Relaxed surfaces of KAlSi9Zr6Te2 (P-4m2)

Miller indices refer to the conventional cell with roughly a = 3.7 Å, c = 26.3 Å. A slab's termination, or an adsorbate's site, needn't be the most stable one. Unless it was free, the lattice is the bulk crystal's, which may come from another functional.

A (001) slab (2 Al, 2 K, 18 Si, 4 Te and 12 Zr atoms), relaxed in r2SCAN+rVV10:
38
Lattice="5.2363 0 0 0 5.2363 0 0 0 42.2515" pbc="T T F"
K 2.618 0 7.923
Te 0 0 10.245
Te 2.618 2.618 10.245
Zr 2.618 0 11.715
Zr 0 2.618 11.683
Si 1.306 1.312 13.773
Si 3.93 1.312 13.775
Si 1.306 3.924 13.775
Si 3.93 3.924 13.773
Zr 0 0 15.919
Zr 2.618 2.618 15.919
Si 2.618 0 16.708
Si 0 2.618 16.71
Si 1.309 1.309 18.292
Si 3.927 3.927 18.292
Zr 3.927 1.309 18.92
Zr 1.309 3.927 18.92
Al 0 0 21.126
Si 2.618 0 21.126
Si 0 2.618 21.125
Al 2.618 2.618 21.126
Zr 1.309 1.309 23.331
Zr 3.927 3.927 23.331
Si 3.927 1.309 23.959
Si 1.309 3.927 23.959
Si 2.618 0 25.542
Si 0 2.618 25.544
Zr 0 0 26.332
Zr 2.618 2.618 26.332
Si 1.312 1.306 28.477
Si 3.924 1.306 28.478
Si 1.312 3.93 28.478
Si 3.924 3.93 28.477
Zr 0 2.618 30.536
Zr 2.618 0 30.568
Te 0 0 32.006
Te 2.618 2.618 32.006
K 0 2.618 34.329

A (113) slab (5 Al, 5 K, 45 Si, 10 Te and 30 Zr atoms), relaxed in r2SCAN+rVV10 with the first 34 atoms held:
95
Lattice="5.2363 0 0 2.6181 27.8231 0 0 0 27.9728" pbc="T T F"
Zr 2.618 4.252 11.76
Si 3.927 18.926 11.985
Si 6.545 18.929 11.986
Zr 3.927 1.005 12.169
Te 5.236 15.162 12.242
Si 1.309 1.602 12.345
Zr 2.618 16.576 12.658
Al 2.618 26.345 12.803
Si 5.236 26.345 12.803
Zr 5.236 8.29 12.949
Si 3.927 23.265 13.261
Te 2.618 9.705 13.365
Zr 6.545 23.862 13.437
Si 1.309 5.941 13.622
Si 3.927 5.937 13.621
Zr 5.236 20.615 13.846
Si 2.618 2.756 14.049
K 5.236 12.064 14.059
Si 2.618 21.371 14.069
Zr 5.236 3.513 14.272
Si 3.927 18.19 14.497
Si 6.545 18.187 14.496
Zr 1.309 0.266 14.681
Te 2.618 14.423 14.753
Si 3.927 0.863 14.857
Zr 5.236 15.837 15.17
Si 2.618 25.606 15.315
Al 5.236 25.606 15.315
Zr 2.618 7.551 15.46
Si 6.545 22.526 15.773
Te 5.236 8.965 15.877
Zr 3.927 23.122 15.949
Si 1.309 5.198 16.133
Si 3.927 5.202 16.134
Te 2.617 10.759 7.777
Si 3.881 24.442 7.899
Si 3.185 0.22 8.12
Al 3.656 26.903 8.109
Zr 5.234 9.52 8.19
K 5.235 13.651 8.243
Zr 6.431 25.381 8.462
Si 1.3 7.263 8.749
Si 3.937 7.257 8.745
Si 2.63 4.239 8.917
Si 2.447 22.865 8.864
Zr 5.108 22.09 8.969
Zr 5.253 4.901 9.345
Si 3.959 2.387 9.547
Te 2.613 15.956 9.52
Zr 1.353 1.737 9.614
Si 3.915 19.63 9.597
Si 6.455 19.662 9.578
Zr 5.227 17.325 10.209
Si 7.771 27.079 10.349
Zr 2.625 8.989 10.436
Al 5.187 27.082 10.398
Si 6.496 23.956 10.725
Te 5.237 10.522 10.833
Zr 3.868 24.599 10.835
Si 1.301 6.643 11.153
Si 3.943 6.637 11.15
K 2.619 12.891 11.233
Zr 2.577 21.397 11.329
Si 5.227 3.424 11.537
Si 5.195 22.104 11.579
Zr 2.624 19.91 16.372
Si 5.239 2.027 16.524
Si 5.215 20.697 16.55
Zr 2.617 2.743 16.796
K 2.618 11.24 16.881
Si 3.932 17.495 16.964
Si 6.535 17.495 16.973
Zr 6.536 27.388 17.227
Te 5.236 13.605 17.281
Si 1.326 0.194 17.378
Zr 2.622 15.145 17.681
Al 2.609 24.893 17.816
Zr 5.244 6.812 17.907
Si 5.23 24.857 17.972
Si 3.904 21.699 18.444
Zr 6.512 22.336 18.4
Si 1.271 4.493 18.544
Si 3.972 4.496 18.517
Te 2.623 8.173 18.596
Zr 5.222 19.225 18.764
Zr 5.229 2.053 19.131
Si 2.598 1.306 19.245
Si 2.589 19.921 19.228
Si 3.939 16.872 19.365
Si 6.537 16.871 19.373
Zr 3.998 26.698 19.646
K 5.238 10.487 19.865
Zr 5.246 14.61 19.923
Si 6.619 27.434 20.06
Te 2.624 13.369 20.338

A (113) slab (5 Al, 5 K, 45 Si, 10 Te and 30 Zr atoms), relaxed in r2SCAN+rVV10 with the first 36 atoms held:
95
Lattice="5.2363 0 0 2.6181 27.8231 0 0 0 28.6066" pbc="T T F"
Zr 6.545 27.35 12.024
Te 5.236 13.684 12.096
Si 1.309 0.124 12.2
Zr 2.618 15.098 12.512
Al 2.618 24.867 12.658
Si 5.236 24.867 12.658
Zr 5.236 6.812 12.803
Si 3.927 21.786 13.116
Te 2.618 8.226 13.219
Zr 6.545 22.383 13.292
Si 1.309 4.463 13.477
Si 3.927 4.459 13.475
Zr 5.236 19.136 13.701
Si 2.618 1.278 13.904
K 5.236 10.586 13.914
Si 2.618 19.893 13.923
Zr 5.236 2.035 14.127
Si 3.927 16.712 14.352
Si 6.545 16.708 14.351
Zr 3.927 26.611 14.536
Te 2.618 12.945 14.608
Si 6.545 27.208 14.711
Zr 5.236 14.359 15.024
Si 2.618 24.128 15.17
Al 5.236 24.128 15.17
Zr 2.618 6.073 15.315
Si 6.545 21.047 15.628
Te 5.236 7.487 15.731
Zr 3.927 21.644 15.803
Si 1.309 3.72 15.987
Si 3.927 3.724 15.988
Zr 2.618 18.397 16.212
Si 5.236 0.539 16.416
K 2.618 9.847 16.425
Si 5.236 19.154 16.435
Zr 2.618 1.296 16.638
Te 2.629 9.297 7.643
Zr 5.249 8.052 8.052
K 5.231 12.166 8.111
Si 1.313 5.792 8.605
Si 3.954 5.787 8.595
Si 2.617 2.759 8.742
Si 2.547 21.458 8.85
Zr 5.177 20.568 8.866
Zr 5.251 3.442 9.211
Te 2.606 14.491 9.377
Si 3.944 0.992 9.535
Si 3.926 18.155 9.496
Si 6.466 18.183 9.487
Zr 1.332 0.308 9.576
Zr 5.221 15.846 10.071
Si 2.829 25.644 10.146
Al 5.458 25.379 10.168
Zr 2.636 7.51 10.294
Si 6.445 22.685 10.324
Te 5.245 9.053 10.698
Zr 3.851 23.083 10.76
Si 1.315 5.165 11.002
Si 3.941 5.157 11.006
K 2.621 11.415 11.08
Zr 2.594 19.911 11.218
Si 5.238 1.961 11.421
Si 5.242 20.695 11.451
Zr 2.639 2.742 11.599
Si 6.522 17.448 11.865
Si 3.929 17.45 11.868
Si 3.948 15.996 16.818
Si 6.539 15.995 16.821
Te 5.242 12.122 17.159
Zr 6.52 25.866 17.157
Si 3.926 26.549 17.251
Zr 2.63 13.657 17.53
Al 2.636 23.377 17.624
Si 5.194 23.392 17.664
Zr 5.241 5.345 17.758
Si 3.901 20.272 18.141
Si 1.251 3.02 18.398
Si 3.941 3.048 18.383
Te 2.622 6.746 18.4
Zr 6.553 20.917 18.394
Zr 5.286 17.723 18.667
Zr 5.164 0.602 19.016
Si 2.683 18.22 19.091
Si 5.122 27.68 19.106
Si 3.905 15.398 19.228
Si 6.597 15.388 19.241
K 5.239 9.082 19.548
Zr 3.867 25.183 19.521
Zr 5.258 13.164 19.806
Al 6.319 23.66 19.875
Si 3.28 22.55 20.054
Si 6.547 26.123 20.079
Te 2.636 11.947 20.224
Si 6.584 19.263 20.707
Zr 3.942 20.063 20.729

A (112) slab (4 Al, 4 K, 36 Si, 8 Te and 24 Zr atoms), relaxed in r2SCAN+rVV10 with the first 32 atoms held:
76
Lattice="5.2363 0 0 0 27.2002 0 0 0 25.2707" pbc="T T F"
Si 3.927 1.513 10.61
Zr 2.618 8.228 10.594
Te 0 9.675 10.877
Si 1.309 18.229 11.221
Si 3.927 18.225 11.221
K 2.618 12.088 11.351
Si 0 25.688 11.351
Al 2.618 25.688 11.351
Si 1.309 5.947 11.48
Si 3.927 5.951 11.481
Te 0 14.501 11.824
Zr 2.618 15.948 12.108
Si 3.927 22.663 12.091
Si 0 2.82 12.201
Zr 1.309 23.274 12.211
Zr 2.618 3.593 12.352
Zr 0 20.079 12.918
Zr 3.927 0.398 13.06
Si 2.618 20.853 13.07
Si 1.309 1.009 13.179
Zr 0 7.724 13.163
Te 2.618 9.171 13.446
Si 1.309 17.721 13.79
Si 3.927 17.725 13.791
K 0 11.584 13.92
Al 0 25.184 13.92
Si 2.618 25.184 13.92
Si 1.309 5.447 14.05
Si 3.927 5.443 14.049
Te 2.618 13.997 14.393
Zr 0 15.444 14.677
Si 1.309 22.159 14.661
Te 2.625 9.686 7.776
Si 2.557 21.94 7.86
Zr 3.966 1.428 8.016
Si 1.341 2.276 7.958
Zr 5.183 21.059 7.972
K 5.235 12.573 8.177
Zr 0.009 8.511 8.294
Si 1.242 18.731 8.787
Si 3.926 18.701 8.808
Al 0.242 25.962 8.835
Si 2.858 26.232 8.792
Si 1.347 6.335 9.038
Si 3.91 6.324 9.045
Te 2.616 15.003 9.091
Si 1.218 23.285 9.229
Si 2.696 3.453 9.446
Zr 5.233 16.456 9.597
Zr 3.86 23.733 9.62
Zr 0.059 4.034 9.809
Zr 1.331 0.908 10.438
Zr 2.599 20.615 10.366
Si 0.009 21.415 10.534
Si 2.628 2.258 14.737
Zr 3.95 22.764 14.833
Zr 5.218 3.057 14.904
Zr 2.677 19.638 15.462
Zr 2.615 7.216 15.674
Zr 1.242 27.14 15.65
Si 0.077 20.22 15.825
Si 3.836 0.387 16.042
Te 5.234 8.669 16.18
Si 1.292 17.348 16.225
Si 3.966 17.337 16.233
Al 2.861 24.911 16.436
Si 3.86 4.941 16.483
Si 1.308 4.971 16.463
Si 0.24 24.641 16.479
Zr 2.627 15.162 16.976
K 2.616 11.099 17.094
Zr 2.565 2.613 17.299
Si 3.959 21.396 17.312
Zr 1.348 22.244 17.255
Si 5.175 1.732 17.411
Te 0.007 13.986 17.495

A (111) slab (4 Al, 4 K, 36 Si, 8 Te and 24 Zr atoms), relaxed in r2SCAN+rVV10 with the first 28 atoms held:
76
Lattice="5.2363 0 0 2.6181 26.8196 0 0 0 25.905" pbc="T T F"
K 2.618 12.771 11.103
Zr 1.309 1.554 11.318
Te 5.236 15.218 11.343
Si 3.927 2.173 11.379
Zr 2.618 16.686 11.487
Si 1.309 6.671 11.82
Si 3.927 6.675 11.82
Zr 5.236 20.875 11.898
Si 2.618 21.66 11.975
Si 2.618 26.053 12.406
Al 5.236 26.053 12.406
Si 5.236 3.626 12.837
Zr 2.618 4.411 12.914
Si 3.927 18.615 12.992
Si 6.545 18.612 12.991
Zr 5.236 8.601 13.325
Si 6.545 23.113 13.433
Te 2.618 10.068 13.469
Zr 3.927 23.732 13.494
K 5.236 12.515 13.709
Zr 3.927 1.298 13.924
Te 2.618 14.963 13.949
Si 1.309 1.918 13.984
Zr 5.236 16.43 14.093
Si 1.309 6.419 14.426
Si 3.927 6.415 14.426
Zr 2.618 20.619 14.504
Si 5.236 21.404 14.581
Te 2.627 10.021 7.747
K 5.231 13.015 7.904
Si 3.971 19.247 8.057
Si 6.51 19.22 8.085
Si 6.582 23.41 8.123
Zr 4 24.11 8.347
Zr 5.246 8.944 8.414
Te 2.611 15.532 8.569
Si 1.271 2.597 8.7
Zr 3.874 1.82 8.788
Zr 5.23 17.04 8.939
Si 5.221 21.607 8.976
Si 1.33 6.823 9.359
Si 3.916 6.819 9.365
Zr 2.607 21.177 9.36
Si 5.257 26.292 9.655
Al 2.642 26.261 9.852
Si 2.651 3.953 10.045
Zr 5.263 4.604 10.335
Si 3.936 18.876 10.474
Si 6.545 18.877 10.489
Zr 2.62 8.852 10.711
Te 5.238 10.42 10.825
Si 3.969 23.289 10.819
Zr 6.555 23.945 10.877
Al 2.577 25.799 14.968
Si 5.199 25.768 14.978
Si 2.616 3.282 15.424
Zr 5.209 4.108 15.516
Si 6.573 18.399 15.541
Si 3.923 18.41 15.554
Zr 2.611 8.327 15.872
Zr 6.627 23.427 16.121
Te 5.233 9.817 16.238
Si 4.004 22.901 16.361
Zr 2.621 16.28 16.464
Zr 1.225 1.024 16.563
Si 3.826 1.569 16.894
Si 3.854 6.14 16.895
Si 1.298 6.165 16.871
K 2.615 12.276 16.923
Te 5.238 15.132 17.04
Zr 5.285 20.393 16.971
Si 2.677 21.171 17.296
Si 2.952 25.304 17.411
Al 5.652 25.831 17.459
Zr 2.55 3.888 17.932
Si 5.172 3.009 18.148

A (112) slab (4 Al, 4 K, 36 Si, 8 Te and 24 Zr atoms), relaxed in r2SCAN+rVV10 with the first 38 atoms held:
76
Lattice="5.2363 0 0 0 27.2002 0 0 0 28.1471" pbc="T T F"
Zr 2.618 20.583 11.787
Zr 1.309 0.902 11.929
Si 0 21.357 11.939
Si 3.927 1.513 12.048
Zr 2.618 8.228 12.032
Te 0 9.675 12.316
Si 1.309 18.229 12.66
Si 3.927 18.225 12.659
K 2.618 12.088 12.789
Si 0 25.688 12.789
Al 2.618 25.688 12.789
Si 1.309 5.947 12.918
Si 3.927 5.951 12.919
Te 0 14.501 13.262
Zr 2.618 15.948 13.546
Si 3.927 22.663 13.53
Si 0 2.82 13.639
Zr 1.309 23.274 13.649
Zr 2.618 3.593 13.791
Zr 0 20.079 14.357
Zr 3.927 0.398 14.498
Si 2.618 20.853 14.508
Si 1.309 1.009 14.618
Zr 0 7.724 14.601
Te 2.618 9.171 14.885
Si 1.309 17.721 15.228
Si 3.927 17.725 15.229
K 0 11.584 15.358
Al 0 25.184 15.358
Si 2.618 25.184 15.358
Si 1.309 5.447 15.488
Si 3.927 5.443 15.487
Te 2.618 13.997 15.832
Zr 0 15.444 16.115
Si 1.309 22.159 16.099
Si 2.618 2.315 16.208
Zr 3.927 22.77 16.219
Zr 0 3.089 16.36
Si 1.192 6.634 8.045
Si 3.926 6.78 8.05
Si 0.019 4.123 8.347
Zr 2.663 4.548 8.781
Si 1.306 2.258 9.328
Zr 3.945 1.573 9.392
Zr 5.233 8.584 9.489
Te 2.616 10.124 9.545
K 0.001 12.681 9.646
Si 3.267 26.334 10.3
Te 2.619 15.464 10.365
Si 1.318 6.402 10.466
Si 3.934 6.405 10.456
Al 1.051 25.284 10.536
Si 1.344 22.797 10.693
Si 2.623 3.291 11.132
Zr 3.924 23.764 11.126
Zr 0 16.455 11.204
Zr 0.014 4.073 11.25
Zr 2.618 7.217 16.943
Zr 2.632 19.599 16.897
Si 0.005 20.381 17.015
Zr 1.306 27.109 17.022
Si 3.962 0.875 17.454
Al 3.669 25.589 17.611
Si 1.316 17.268 17.691
Si 3.936 17.27 17.681
Te 0.001 8.208 17.782
Si 0.648 24.538 17.847
K 2.619 10.991 18.501
Te 5.234 13.548 18.603
Zr 2.614 15.088 18.659
Si 3.924 21.414 18.819
Zr 1.327 22.099 18.755
Zr 0.045 19.124 19.366
Si 2.637 19.549 19.801
Si 1.308 16.892 20.097
Si 3.81 17.038 20.103

A (110) slab (4 Al, 4 K, 36 Si, 8 Te and 24 Zr atoms), relaxed in r2SCAN+rVV10 with the first 30 atoms held:
76
Lattice="5.2363 0 0 0 26.6915 0 0 0 26.0325" pbc="T T F"
Al 0 0 11.707
Si 2.618 0 11.707
Si 2.618 4.414 11.707
Zr 0 5.203 11.707
Zr 2.618 9.412 11.707
Te 0 10.886 11.707
K 2.618 13.346 11.707
Te 0 15.805 11.707
Zr 2.618 17.279 11.707
Zr 0 21.489 11.707
Si 2.618 22.277 11.707
Zr 1.309 2.203 13.016
Si 3.927 2.826 13.016
Si 1.309 7.345 13.016
Si 3.927 7.349 13.016
Si 1.309 19.343 13.016
Si 3.927 19.347 13.016
Si 1.309 23.866 13.016
Zr 3.927 24.488 13.016
Si 0 0 14.325
Al 2.618 0 14.325
Si 0 4.414 14.325
Zr 2.618 5.203 14.325
Zr 0 9.412 14.325
Te 2.618 10.886 14.325
K 0 13.346 14.325
Te 2.618 15.805 14.325
Zr 0 17.279 14.325
Zr 2.618 21.489 14.325
Si 0 22.277 14.325
Si 3.899 3.051 7.71
Si 1.406 23.562 7.663
Zr 1.246 2.331 7.865
Zr 4.012 24.433 7.866
Si 1.261 7.188 8.042
Si 3.964 7.214 8.072
K 0.006 13.353 8.516
Si 0.018 4.784 8.718
Te 2.63 16.235 8.674
Si 5.231 0.011 8.939
Te 2.625 10.822 8.912
Si 5.22 22.199 8.937
Al 2.613 0.017 9.142
Zr 0.005 9.297 9.138
Zr 2.631 5.147 9.156
Zr 2.617 21.494 9.193
Zr 0.012 17.354 9.328
Zr 3.92 2.234 10.392
Si 1.268 2.909 10.398
Si 3.956 19.375 10.436
Si 3.955 23.811 10.419
Zr 1.314 24.447 10.363
Si 1.303 7.327 10.488
Si 3.923 7.325 10.5
Si 1.305 19.375 10.462
Si 1.312 19.374 15.547
Si 3.946 19.375 15.531
Si 1.321 7.307 15.584
Si 3.895 7.317 15.576
Zr 3.854 2.217 15.674
Zr 1.393 24.443 15.693
Si 1.218 2.873 15.924
Si 3.989 23.866 15.947
Al 0.569 0.403 16.738
Zr 2.612 9.339 16.701
Zr 5.189 5.222 16.807
Zr 0.074 21.55 16.845
Si 3.032 26.415 16.799
Zr 2.613 17.415 16.9
Si 2.578 4.398 17.07
Te 0.001 15.862 17.119
Si 2.675 22.154 17.105
Te 5.231 10.432 17.377
K 2.618 13.354 17.529
Si 3.834 19.609 17.948
Si 1.286 19.449 17.983

A (110) slab (4 Al, 4 K, 36 Si, 8 Te and 24 Zr atoms), relaxed in r2SCAN+rVV10 with the first 38 atoms held:
76
Lattice="5.2363 0 0 0 26.6915 0 0 0 24.7235" pbc="T T F"
Si 0 0 10.398
Al 2.618 0 10.398
Si 0 4.414 10.398
Zr 2.618 5.203 10.398
Zr 0 9.412 10.398
Te 2.618 10.886 10.398
K 0 13.346 10.398
Te 2.618 15.805 10.398
Zr 0 17.279 10.398
Zr 2.618 21.489 10.398
Si 0 22.277 10.398
Zr 3.927 2.203 11.707
Si 1.309 2.826 11.707
Si 1.309 7.349 11.707
Si 3.927 7.345 11.707
Si 1.309 19.347 11.707
Si 3.927 19.343 11.707
Si 3.927 23.866 11.707
Zr 1.309 24.488 11.707
Al 0 0 13.016
Si 2.618 0 13.016
Si 2.618 4.414 13.016
Zr 0 5.203 13.016
Zr 2.618 9.412 13.016
Te 0 10.886 13.016
K 2.618 13.346 13.016
Te 0 15.805 13.016
Zr 2.618 17.279 13.016
Zr 0 21.489 13.016
Si 2.618 22.277 13.016
Zr 1.309 2.203 14.325
Si 3.927 2.826 14.325
Si 1.309 7.345 14.325
Si 3.927 7.349 14.325
Si 1.309 19.343 14.325
Si 3.927 19.347 14.325
Si 1.309 23.866 14.325
Zr 3.927 24.488 14.325
K 2.618 13.346 7.192
Te 0.004 10.498 7.365
Te 5.233 16.194 7.365
Si 2.687 4.357 7.676
Si 2.549 22.335 7.676
Al 0 0 7.887
Si 2.618 0 7.896
Zr 0.057 5.183 7.922
Zr 5.18 21.509 7.922
Zr 2.622 9.342 8.024
Zr 2.614 17.349 8.024
Si 4.021 2.722 8.76
Si 1.216 23.969 8.76
Zr 1.392 2.237 9.061
Si 1.34 7.317 9.145
Si 3.923 7.304 9.133
Si 1.314 19.388 9.133
Si 3.896 19.374 9.145
Zr 3.844 24.454 9.061
Al 2.618 0 15.574
Zr 2.596 5.137 15.589
Zr 5.231 9.312 15.636
Zr 0.005 17.38 15.636
Zr 2.641 21.555 15.589
Si 0 0 15.779
Te 2.612 10.803 15.815
Te 2.625 15.889 15.815
Si 5.208 4.699 15.975
Si 0.028 21.993 15.975
K 0 13.346 16.198
Si 1.283 7.213 16.73
Si 3.973 7.172 16.743
Si 1.263 19.519 16.743
Si 3.953 19.478 16.73
Zr 3.988 2.297 16.872
Zr 1.248 24.395 16.872
Si 1.337 3.023 17.021
Si 3.899 23.668 17.021

A (101) slab (3 Al, 3 K, 27 Si, 6 Te and 18 Zr atoms), relaxed in r2SCAN+rVV10 with the first 21 atoms held:
57
Lattice="3.7026 0 0 0 26.947 0 0 0 26.3247" pbc="T T F"
Zr 1.851 1.165 11.21
Zr 1.851 16.352 11.447
Zr 0 4.136 11.622
Si 0 18.4 11.732
Si 1.851 6.258 11.916
Si 1.851 21.303 12.134
Te 0 9.766 12.403
Zr 0 23.493 12.438
Si 1.851 25.675 12.741
Si 0 1.527 13.129
Te 0 14.638 13.079
Si 1.851 3.1 13.347
Si 1.851 18.142 13.565
Si 0 6.007 13.75
Zr 0 20.267 13.86
Zr 1.851 8.051 14.034
Si 1.851 22.622 14.186
K 1.851 11.947 14.574
Al 0 25.421 14.574
Zr 1.851 0.656 14.877
Zr 1.851 15.843 15.115
Zr 1.851 16.982 8.009
Zr 0 4.669 8.15
Si 0 18.915 8.238
Si 1.851 6.619 8.442
Si 1.851 22.046 8.431
Te 0 9.935 8.539
Zr 0 24.031 8.742
Si 1.851 26.067 9.121
Si 0 2.035 9.296
Te 0 15.188 9.294
Si 1.851 3.492 9.631
Si 1.851 18.732 9.923
Si 0 6.508 10.08
Zr 0 20.891 10.179
Zr 1.851 8.607 10.315
K 1.851 12.364 10.262
Si 1.851 23.205 10.506
Al 0 25.929 10.873
Zr 0 3.573 15.284
Si 0 17.915 15.426
Si 1.851 5.702 15.551
Si 1.851 20.802 15.784
Zr 0 22.932 16.142
Te 0 9.366 16.275
Si 1.851 25.152 16.469
Si 0 1.044 16.817
Te 0 14.273 16.789
Si 1.851 17.772 17.046
Si 1.851 2.542 17.213
Si 0 5.547 17.243
Zr 0 19.804 17.436
Zr 1.851 7.48 17.458
Si 1.851 21.841 17.919
K 1.851 11.918 18.21
Al 0 24.847 18.261
Zr 1.851 0.099 18.447

A (103) slab (3 Al, 3 K, 27 Si, 6 Te and 18 Zr atoms), relaxed in r2SCAN+rVV10 with the first 22 atoms held:
57
Lattice="3.7026 0 0 0 28.9105 0 0 0 25.8423" pbc="T T F"
Te 0 14.592 11.058
Si 0 0.475 11.198
Si 1.851 5.358 11.225
Si 1.851 1.941 11.809
K 1.851 11.61 11.822
Si 1.851 21.279 11.835
Al 0 26.065 11.822
Si 1.851 17.858 12.417
Te 0 8.628 12.586
Zr 0 23.32 12.685
Zr 1.851 28.1 12.669
Si 0 4.651 12.936
Zr 0 19.839 13.241
Zr 1.851 15.242 13.333
Si 1.851 25.354 13.531
Zr 1.851 6.556 13.729
Zr 0 1.958 13.821
Si 0 17.15 14.128
Si 1.851 22.034 14.155
Te 0 13.169 14.476
Si 1.851 3.936 14.644
Si 0 27.963 14.617
Si 0 2.261 7.824
Si 1.851 3.627 8.239
K 1.851 12.62 8.359
Si 1.851 22.873 8.454
Al 0 27.487 8.464
Te 0 9.938 9.075
Si 1.851 19.154 9.136
Zr 1.851 0.716 9.241
Zr 0 24.702 9.196
Si 0 6.015 9.686
Zr 0 21.296 9.818
Si 1.851 26.748 10.026
Zr 1.851 16.7 10.054
Zr 1.851 8.014 10.343
Zr 0 3.375 10.461
Si 0 18.608 10.688
Si 1.851 23.437 10.737
Si 1.851 0.506 15.238
Si 1.851 19.932 15.233
Al 0 24.646 15.225
Si 1.851 16.468 15.831
K 1.851 10.151 16.002
Te 0 7.173 16.11
Zr 1.851 26.666 16.082
Zr 0 21.898 16.206
Si 0 3.192 16.35
Zr 0 18.47 16.589
Zr 1.851 13.841 16.756
Si 1.851 24.078 16.88
Zr 1.851 5.102 16.998
Zr 0 0.603 17.147
Si 0 15.878 17.374
Si 1.851 20.3 17.54
Si 1.851 2.576 17.869
Te 0 12.161 18.201
